Relaxed structures from a DFT study of an O vacancy holding one H in amorphous InGaZnO4 (cooled at 3 K/ps)

They can include metastable forms and reference structures, such as a clean host or a free molecule. Learned potentials proposed many of the starting structures, and made any amorphous part.

A periodic cell (Ga24HIn24O95Zn24, charge +1), relaxed in HSE06:
168
Lattice="12.899 0 0 0 12.899 0 0 0 12.899" pbc="T T T"
O 11.231 3.367 0.013
O 5.447 6.568 0.249
O 1.677 2.984 0.322
O 7.784 4.458 0.266
O 5.036 3.819 0.372
O 2.27 7.726 0.548
O 8.067 8.072 0.548
O 10.979 8.579 0.522
O 8.633 10.959 0.772
Zn 1.975 1.05 0.868
O 0.126 5.287 0.875
Ga 9.659 7.308 0.879
Ga 5.139 1.038 1.066
O 6.857 1.621 1.058
Ga 6.214 5.054 1.073
In 4.37 8.351 1.197
Zn 1.455 9.564 1.248
In 8.441 0.188 1.325
In 9.716 4.231 1.326
O 3.268 10.239 1.321
Zn 3.445 3.452 1.371
Zn 10.333 10.172 1.435
In 12.793 3.28 1.473
O 5.229 12.117 1.479
Ga 11.604 0.197 1.711
O 3.561 1.551 1.836
In 1.708 6.183 1.836
Zn 7.562 9.468 1.921
O 0.312 1.173 2.106
O 10.171 1.239 2.149
O 9.766 6.299 2.442
Ga 3.792 11.513 2.504
O 11.285 11.473 2.506
O 5.818 8.957 2.633
O 2.742 4.606 2.732
O 11.383 3.939 2.846
O 6.139 5.438 2.851
O 3.335 7.303 2.862
O 8.604 3.659 2.963
O 9.248 9.455 3.022
O 1.024 9.432 3.096
O 8.092 12.28 3.207
Zn 11.674 5.839 3.338
O 0.606 6.667 3.519
O 2.38 12.257 3.458
Ga 1.133 0.68 3.772
O 5.594 1.488 3.753
Zn 10.137 2.367 3.763
In 8.02 5.502 3.787
Zn 7.163 2.592 3.902
In 4.267 5.713 3.88
In 9.743 11.321 4.045
Zn 6.339 12.558 4.007
Ga 1.972 8.098 4.05
O 4.793 11.272 4.083
Zn 10 8.146 4.178
O 2.036 2.171 4.278
Ga 5.107 9.399 4.263
Ga 3.944 1.96 4.466
Zn 1.948 4.144 4.639
In 0.168 10.493 4.618
O 12.706 12.633 4.66
O 3.42 8.989 4.885
O 8.658 1.926 5.038
O 4.11 3.737 4.992
O 11.222 6.833 5.014
O 8.459 7.06 5.034
O 11.061 9.882 5.047
O 7.254 4.152 5.241
O 11.441 2.062 5.292
O 2.424 6.005 5.436
Zn 3.262 11.843 5.387
O 5.218 6.301 5.625
O 6.349 9.231 5.572
O 0.289 4.423 5.695
O 0.945 8.503 5.713
O 7.042 12.339 5.829
O 3.72 0.776 5.902
In 0.271 6.533 5.882
O 10.018 12.447 5.859
Ga 11.689 0.405 6.105
Zn 5.623 4.306 6.089
Zn 6.755 7.424 6.065
Ga 8.448 0.514 6.179
Ga 11.683 3.585 6.211
O 1.484 11.141 6.169
Zn 9.794 6.495 6.382
H 1.4 2.508 6.523
Zn 8.458 3.379 6.526
O 10.13 4.565 6.503
In 2.584 9.33 6.838
Zn 10.951 9.479 6.888
In 6.225 10.815 6.881
O 4.112 10.864 6.961
In 3.634 5.972 7.115
O 1.67 2.447 7.446
Ga 3.172 1.346 7.532
O 7.903 1.569 7.622
O 7.446 6.894 7.795
O 10.23 7.904 7.792
O 5.228 4.724 7.901
O 3.47 7.807 7.949
O 12.819 6.206 7.974
In 0.7 11.829 8.037
O 11.88 3.274 8.08
O 11.761 10.681 8.068
O 7.717 10.155 8.197
O 4.603 2.062 8.396
O 8.393 4.098 8.488
In 0.788 4.338 8.548
Zn 10.371 4.532 8.539
Zn 6.21 0.996 8.593
Zn 11.765 1.351 8.703
O 2.792 4.784 8.663
O 2.108 10.332 8.748
O 5.718 12.045 8.714
O 2.679 0.027 8.753
Ga 3.911 11.262 8.831
In 8.454 8.288 8.864
In 6.713 5.483 9.163
Zn 11.678 7.233 9.175
Ga 8.52 2.437 9.302
Ga 4.246 3.665 9.266
O 5.035 9.714 9.366
O 9.954 1.307 9.58
Ga 4.174 8.129 9.614
Ga 6.675 10.56 9.706
Ga 11.263 10.666 9.827
O 10.739 5.611 10.092
O 7.178 1.56 10.247
O 5.301 6.885 10.314
O 11.397 8.87 10.339
O 0.057 11.505 10.277
O 12.454 1.459 10.512
O 3.051 2.735 10.536
O 5.657 4.109 10.478
O 0.454 4.223 10.623
O 7.962 6.429 10.603
O 7.751 9.117 10.617
O 9.801 11.349 10.611
O 2.702 8.351 10.721
Zn 8.496 12.879 10.703
In 3.26 0.694 10.812
O 3.593 11.441 10.815
In 1.837 10.277 10.851
O 9.031 3.436 11.031
Ga 9.178 5.255 11.19
O 6.985 11.581 11.216
Ga 0.043 0.014 11.497
O 0.131 7.068 11.497
In 10.634 1.828 11.601
Ga 1.941 3.759 11.551
Zn 4.701 5.319 11.701
Ga 1.968 7.058 11.753
In 6.682 7.755 11.842
In 12.057 5.224 11.879
O 2.755 5.407 11.868
Zn 8.593 10.409 11.853
Ga 12.152 8.623 12.008
O 4.831 0.632 12.148
In 7.158 2.63 12.097
O 1.737 0.088 12.157
O 8.863 1.019 12.348
In 5.16 11.365 12.346
O 0.56 9.844 12.449
O 5.424 9.321 12.552
O 10.135 5.847 12.696
O 11.657 0.163 12.782

A periodic cell (Ga24HIn24O95Zn24, charge +1), relaxed in r2SCAN:
168
Lattice="12.899 0 0 0 12.899 0 0 0 12.899" pbc="T T T"
O 5.217 3.806 0.227
O 7.865 4.585 0.206
O 5.456 6.607 0.215
O 1.797 2.866 0.273
O 2.286 7.816 0.528
O 8.079 8.144 0.534
O 11.019 8.597 0.523
O 0.26 5.26 0.772
O 8.696 10.982 0.779
Ga 9.659 7.354 0.887
Ga 6.274 5.122 1.03
Zn 2.049 0.874 1.131
Zn 3.545 3.51 1.149
O 3.344 10.35 1.136
O 6.978 1.714 1.154
In 4.403 8.376 1.171
Zn 1.504 9.652 1.195
In 8.48 0.202 1.326
In 9.787 4.307 1.336
In 12.893 3.287 1.428
Zn 10.399 10.183 1.435
Ga 5.298 1.096 1.46
Ga 11.592 0.209 1.666
O 5.346 12.132 1.705
In 1.764 6.226 1.803
Zn 7.593 9.535 1.931
O 3.661 1.752 2.031
O 0.207 1.247 2.084
O 10.163 1.232 2.155
O 2.942 4.697 2.473
O 9.66 6.362 2.454
Ga 3.729 11.519 2.483
O 11.345 11.482 2.5
O 5.82 9.086 2.615
O 11.42 3.961 2.774
O 6.139 5.451 2.808
O 2.21 12.516 2.824
O 8.651 3.656 2.941
O 3.4 7.391 2.862
O 9.292 9.435 2.995
O 1.244 9.625 3.083
O 8.091 12.206 3.198
O 0.712 6.806 3.504
O 5.649 1.433 3.599
Zn 11.94 5.607 3.641
Zn 10.161 2.392 3.739
Ga 1.026 0.767 3.759
Zn 7.206 2.565 3.821
In 8.009 5.502 3.756
In 4.216 5.66 3.842
Zn 6.312 12.467 3.93
Zn 9.991 8 4.016
Ga 2.017 8.177 4.007
In 9.771 11.299 4.048
Ga 3.845 2.013 4.067
O 1.913 2.298 4.088
O 4.591 11.281 4.134
Ga 5.086 9.4 4.267
In 0.181 10.531 4.596
O 12.709 12.656 4.694
O 4.112 3.684 4.86
O 8.665 1.932 5.009
O 11.257 6.902 5.004
O 8.457 7.044 5.046
O 3.474 8.887 4.979
O 11.113 9.925 5.037
O 7.234 4.123 5.182
O 11.439 2.083 5.265
Zn 1.885 3.899 5.256
O 12.88 4.614 5.287
O 6.39 9.243 5.524
O 2.361 5.854 5.625
O 5.195 6.275 5.596
Zn 3.39 11.942 5.582
O 3.586 0.926 5.695
O 0.955 8.604 5.711
O 6.956 12.39 5.789
In 0.327 6.623 5.933
O 9.978 12.452 5.864
Zn 5.579 4.233 5.996
Zn 6.741 7.403 6.019
Ga 11.634 0.444 6.126
Ga 8.404 0.531 6.143
O 1.589 11.215 6.119
Ga 11.691 3.609 6.199
Zn 9.831 6.493 6.345
Zn 8.441 3.398 6.49
O 10.11 4.567 6.506
Zn 10.982 9.403 6.834
In 2.612 9.387 6.854
In 6.358 10.79 6.883
O 4.222 10.882 7.022
O 1.808 3.064 7.098
Ga 3.024 1.725 7.243
In 3.703 6 7.185
O 7.855 1.582 7.6
O 5.265 4.629 7.831
O 7.374 6.952 7.787
O 10.273 7.861 7.784
O 12.886 6.23 7.996
O 3.511 7.877 7.971
O 11.806 10.606 8.039
In 0.636 11.855 7.953
O 11.936 3.319 8.052
O 7.813 10.143 8.22
O 4.478 1.995 8.354
O 8.383 4.11 8.45
O 2.05 0.566 8.536
Zn 6.158 1.029 8.536
Zn 10.378 4.537 8.535
Zn 11.694 1.382 8.64
In 0.912 4.385 8.556
O 5.832 12.038 8.731
O 2.23 10.547 8.751
O 2.918 4.956 8.9
In 8.512 8.232 8.899
Ga 4.113 11.171 8.9
H 1.465 1.214 8.969
In 6.742 5.464 9.107
Ga 4.276 3.652 9.243
Zn 11.699 7.221 9.196
Ga 8.468 2.462 9.297
O 5.143 9.692 9.471
O 9.938 1.356 9.555
Ga 4.199 8.132 9.649
Ga 6.801 10.573 9.755
Ga 11.271 10.681 9.802
O 10.732 5.611 10.09
O 7.115 1.567 10.234
O 0.068 11.543 10.244
O 5.326 6.876 10.31
O 11.371 8.883 10.334
O 12.503 1.46 10.424
O 5.698 4.099 10.431
O 3.074 2.752 10.545
O 0.493 4.225 10.61
O 8.001 6.469 10.551
O 7.847 9.151 10.644
O 9.808 11.4 10.566
Zn 8.468 0.018 10.702
O 2.722 8.454 10.725
O 3.666 11.664 10.726
In 1.88 10.421 10.866
O 8.991 3.45 11.008
In 3.349 0.823 11.115
Ga 9.146 5.263 11.253
O 7.017 11.608 11.278
O 0.162 7.108 11.443
Ga 0.072 0.054 11.494
In 10.633 1.864 11.571
Ga 1.966 3.81 11.577
Zn 4.733 5.354 11.627
Ga 1.996 7.114 11.74
In 12.073 5.247 11.84
In 6.725 7.789 11.825
O 2.798 5.456 11.913
Zn 8.686 10.441 11.872
Ga 12.174 8.654 11.99
In 7.084 2.677 12.118
O 1.747 0.048 12.263
O 8.854 1.043 12.325
O 0.565 9.908 12.427
O 4.867 0.662 12.473
O 5.459 9.363 12.524
In 5.232 11.419 12.497
O 11.632 0.181 12.726
O 10.186 5.912 12.692
O 11.275 3.395 12.866

A periodic cell (Ga24HIn24O95Zn24, charge +1), relaxed in HSE06:
168
Lattice="12.899 0 0 0 12.899 0 0 0 12.899" pbc="T T T"
O 5.248 3.798 0.212
O 7.887 4.563 0.237
O 5.48 6.606 0.215
O 1.804 2.879 0.264
O 2.314 7.795 0.528
O 8.093 8.177 0.493
O 11.016 8.602 0.512
O 0.282 5.251 0.763
O 8.698 10.991 0.772
Ga 9.655 7.361 0.861
Ga 6.287 5.114 1.021
Zn 2.054 0.891 1.142
O 6.981 1.673 1.142
Zn 3.563 3.507 1.127
In 4.418 8.371 1.186
Zn 1.525 9.639 1.197
O 3.358 10.328 1.174
In 8.494 0.19 1.337
In 12.891 3.288 1.404
In 9.799 4.329 1.351
Zn 10.394 10.186 1.439
Ga 5.302 1.076 1.462
Ga 11.595 0.216 1.675
O 5.35 12.119 1.707
In 1.777 6.221 1.798
Zn 7.603 9.533 1.932
O 3.68 1.761 2.027
O 0.207 1.262 2.084
O 10.162 1.224 2.165
O 2.989 4.723 2.434
O 9.619 6.381 2.433
Ga 3.74 11.519 2.491
O 11.334 11.492 2.5
O 5.83 9.074 2.625
O 11.435 3.979 2.75
O 6.151 5.443 2.798
O 2.229 12.528 2.824
O 3.408 7.395 2.869
O 8.671 3.661 2.953
O 9.3 9.438 3.003
O 1.216 9.61 3.086
O 8.107 12.198 3.204
O 0.738 6.791 3.495
O 5.654 1.433 3.598
Zn 10.152 2.385 3.747
Zn 11.984 5.594 3.653
Ga 1.039 0.776 3.751
Zn 7.21 2.567 3.845
In 7.999 5.485 3.757
In 4.235 5.661 3.818
Zn 6.327 12.473 3.941
Zn 9.964 7.951 3.976
Ga 2.015 8.176 4.005
In 9.782 11.295 4.049
Ga 3.849 2.022 4.058
O 1.92 2.306 4.077
O 4.601 11.281 4.137
Ga 5.086 9.401 4.268
In 0.187 10.53 4.596
O 12.733 12.661 4.684
O 4.113 3.694 4.84
O 8.659 1.934 5.035
O 11.267 6.907 4.99
O 8.451 7.018 5.041
O 3.466 8.907 4.968
O 11.132 9.962 5.053
O 7.23 4.122 5.192
O 11.43 2.087 5.278
Zn 1.883 3.898 5.268
O 12.87 4.617 5.302
O 6.369 9.245 5.542
O 5.177 6.283 5.575
Zn 3.386 11.941 5.579
O 3.572 0.928 5.676
O 2.342 5.849 5.653
O 0.966 8.587 5.712
O 6.967 12.383 5.801
In 0.328 6.622 5.944
O 9.98 12.461 5.855
Zn 5.566 4.251 5.989
Zn 6.733 7.4 6.015
Ga 11.643 0.438 6.106
O 1.582 11.2 6.112
Ga 8.407 0.528 6.161
Ga 11.685 3.61 6.211
Zn 9.85 6.499 6.33
Zn 8.438 3.401 6.505
O 10.112 4.573 6.524
In 2.613 9.383 6.844
Zn 10.969 9.435 6.845
In 6.333 10.801 6.881
O 4.209 10.887 7.028
O 1.797 3.06 7.103
Ga 3.021 1.729 7.225
In 3.696 6.011 7.179
O 7.859 1.567 7.624
O 5.253 4.664 7.818
O 7.348 6.954 7.796
O 10.245 7.884 7.784
In 0.63 11.849 7.932
O 12.868 6.226 7.992
O 3.511 7.881 7.963
O 11.937 3.319 8.056
O 11.801 10.623 8.058
O 7.776 10.154 8.214
O 4.481 2.023 8.315
O 2.051 0.55 8.483
O 8.379 4.099 8.466
Zn 10.376 4.526 8.547
Zn 6.148 1.037 8.562
In 0.906 4.392 8.55
Zn 11.695 1.393 8.669
O 2.208 10.539 8.734
O 5.804 12.045 8.737
H 1.489 1.193 8.94
O 2.904 4.949 8.879
In 8.473 8.251 8.867
Ga 4.088 11.179 8.901
In 6.733 5.465 9.11
Ga 4.264 3.66 9.222
Zn 11.677 7.227 9.19
Ga 8.461 2.455 9.315
O 5.114 9.706 9.48
O 9.933 1.362 9.581
Ga 4.188 8.137 9.643
Ga 6.772 10.578 9.751
Ga 11.281 10.683 9.82
O 10.735 5.61 10.097
O 7.114 1.578 10.265
O 5.323 6.9 10.313
O 11.408 8.889 10.339
O 0.07 11.549 10.26
O 5.669 4.121 10.397
O 12.492 1.462 10.455
O 3.069 2.727 10.534
O 0.497 4.232 10.603
O 7.984 6.449 10.563
O 7.82 9.141 10.617
O 9.806 11.379 10.574
Zn 8.479 0.012 10.724
O 2.702 8.443 10.707
O 3.62 11.67 10.716
In 1.862 10.4 10.836
O 8.995 3.454 11.021
In 3.334 0.818 11.147
Ga 9.157 5.266 11.247
O 7.007 11.599 11.275
Ga 0.07 0.054 11.509
O 0.169 7.098 11.471
In 10.638 1.865 11.586
Ga 1.971 3.804 11.558
Zn 4.742 5.36 11.621
Ga 2.003 7.106 11.742
In 12.083 5.246 11.842
In 6.716 7.793 11.815
O 2.804 5.448 11.885
Zn 8.668 10.419 11.866
Ga 12.189 8.648 11.997
In 7.147 2.667 12.152
O 1.736 0.071 12.28
O 8.87 1.045 12.341
O 0.59 9.89 12.421
O 4.835 0.613 12.492
O 5.454 9.363 12.535
In 5.233 11.407 12.503
O 11.635 0.186 12.741
O 10.191 5.911 12.691
O 11.272 3.404 12.866
